Relaxed structures: Au5Zn8 with Pt on 2 of 10 Au sites and Sn on 5 of 16 Zn sites

The cell and atoms relaxed within their starting symmetry. The learned potential PET-MAD chose the sites of any additives.

The crystal (Au8Pt2Sn5Zn11), relaxed in r2SCAN:
26
Lattice="8.4912 0.0301 -0.0445 -2.8205 8.2742 -0.0451 -2.8522 -4.1856 6.7057" pbc="T T T"
Au 2.968 5.675 0.47
Sn 1.695 0.309 0.68
Au 2.799 2.945 0.793
Sn 7.068 -0.199 1.167
Zn 5.279 4.708 1.679
Zn 0.275 3.726 1.77
Au -2.03 2.318 2.044
Au -0.938 6.174 2.055
Zn 4.06 1.261 2.349
Zn 4.473 -1.416 2.437
Au 1.477 1.843 3.205
Zn 2.833 4.205 3.162
Pt -1.498 -1.877 3.369
Zn 2.86 -0.414 4.124
Zn 5.6 0.354 4.179
Au 0.518 4.99 4.227
Au -3.49 3.063 4.347
Zn -2.16 5.342 4.317
Zn -0.766 2.627 4.369
Sn 0.04 -0.122 4.767
Sn 5.564 -2.191 5.614
Sn 2.777 2.08 5.703
Zn 2.3 -1.716 6.344
Pt 4.232 -0.039 6.505
Zn -2.402 1.665 6.473
Au -1.26 4.077 6.527
